Relaxed surfaces of Tm3GaN (Pm-3m)

Miller indices refer to the conventional cell with roughly a = 4.6 Å. A slab's termination, or an adsorbate's site, needn't be the most stable one. Unless it was free, the lattice is the bulk crystal's, which may come from another functional.

A (100) slab (6 Ga, 6 N and 18 Tm atoms), relaxed in r2SCAN with the first 10 atoms held:
30
Lattice="6.5404 0 0 0 6.5404 0 0 0 26.862" pbc="T T F"
N 3.27 0 12.275
Tm 1.635 1.635 12.275
Tm 4.905 1.635 12.275
N 0 3.27 12.275
Tm 1.635 4.905 12.275
Tm 4.905 4.905 12.275
Ga 0 0 14.587
Tm 3.27 0 14.587
Tm 0 3.27 14.587
Ga 3.27 3.27 14.587
Tm 1.378 1.378 7.535
Tm 4.648 1.892 7.535
Tm 1.892 4.648 7.535
Tm 5.163 5.163 7.535
N 3.27 0 7.669
N 0 3.27 7.669
Tm 3.27 0 9.936
Tm 0 3.27 9.936
Ga 0 0 9.996
Ga 3.27 3.27 9.996
N 3.27 0 16.947
Tm 1.64 1.64 16.933
Tm 4.91 1.63 16.933
N 0 3.27 16.947
Tm 1.63 4.91 16.933
Tm 4.9 4.9 16.933
Ga 0 0 18.873
Ga 3.27 3.27 18.873
Tm 3.27 0 19.228
Tm 0 3.27 19.228

A (110) slab (5 Ga, 5 N and 15 Tm atoms), relaxed in r2SCAN:
25
Lattice="4.6248 0 0 0 6.5404 0 0 0 31.6511" pbc="T T F"
Tm 2.312 1.923 7.969
Tm 0 6.385 9.109
N 2.312 0.121 9.24
Ga 0 3.093 9.494
Tm 2.312 4.677 10.631
Tm 2.312 1.44 11.093
N 2.312 3.296 12.536
Ga 0 0.001 12.588
Tm 0 3.317 12.562
Tm 2.312 5.012 14.11
Tm 2.312 1.745 14.255
Tm 0 0.029 15.826
N 2.312 0.036 15.826
Ga 0 3.318 15.826
Tm 2.312 1.745 17.396
Tm 2.312 5.012 17.541
Ga 0 0.001 19.063
Tm 0 3.317 19.089
N 2.312 3.296 19.116
Tm 2.312 1.44 20.558
Tm 2.312 4.677 21.02
Ga 0 3.093 22.157
N 2.312 0.121 22.412
Tm 0 6.385 22.542
Tm 2.312 1.923 23.682

A (310) slab (14 Ga, 14 N and 42 Tm atoms), relaxed in r2SCAN:
70
Lattice="9.2496 0 0 0 14.6249 0 0 0 25.5374" pbc="T T F"
N 2.114 7.099 7.945
Tm 0.091 7.234 7.907
Ga 0.006 14.344 8.002
Tm 2.767 5.122 8.24
Tm 6.528 5.046 8.362
Tm 7.1 12.248 8.432
Tm 2.159 12.274 8.42
Tm 4.598 2.509 8.864
Tm 0.021 3.162 8.931
N 2.343 2.965 9.141
N 6.891 3.008 9.138
Ga 9.226 10.228 9.306
Ga 4.672 10.521 9.416
Tm 2.728 8.239 9.608
Tm 2.019 0.721 9.71
Tm 7.226 0.723 9.669
Tm 6.685 8.291 9.736
N 2.313 13.15 10.536
N 6.944 13.167 10.545
Tm 4.631 13.326 10.477
Ga 9.109 5.802 10.624
Ga 4.634 5.87 10.726
Tm 0.003 12.984 10.697
Tm 6.747 3.611 11.301
Tm 2.519 3.661 11.259
Tm 2.444 10.971 11.344
Tm 6.816 11.003 11.418
Tm 0.019 8.697 11.792
Ga 9.241 1.409 12.018
Ga 4.615 1.473 11.991
N 2.326 8.779 12.005
N 6.933 8.765 12.013
Tm 4.629 8.779 12.263
Tm 2.314 6.593 12.754
Tm 6.939 6.569 12.784
Tm 2.317 13.858 12.777
Tm 6.942 13.929 12.76
Tm 0.004 4.383 13.275
N 2.309 4.398 13.524
N 6.951 4.383 13.532
Ga 9.24 11.69 13.547
Ga 4.616 11.753 13.519
Tm 4.643 4.466 13.746
Tm 2.192 2.159 14.119
Tm 7.069 2.191 14.193
Tm 2.123 9.552 14.236
Tm 7.144 9.501 14.278
Tm 4.627 0.178 14.841
Ga 0.01 7.292 14.811
Ga 4.484 7.36 14.913
N 6.938 0.012 15.001
N 2.319 14.62 14.993
Tm 0.007 14.462 15.06
Tm 2.06 4.871 15.802
Tm 6.644 12.441 15.827
Tm 7.353 4.924 15.929
Tm 2.601 12.439 15.868
Ga 0.048 2.641 16.122
Ga 4.601 2.934 16.232
N 2.266 10.155 16.399
N 6.967 10.197 16.397
Tm 4.646 10 16.607
Tm 9.222 10.654 16.673
Tm 2.475 0.914 17.105
Tm 6.784 0.889 17.118
Tm 1.903 8.116 17.175
Tm 7.392 8.04 17.298
Ga 4.631 13.443 17.535
Tm 4.716 5.928 17.631
N 6.739 6.063 17.593
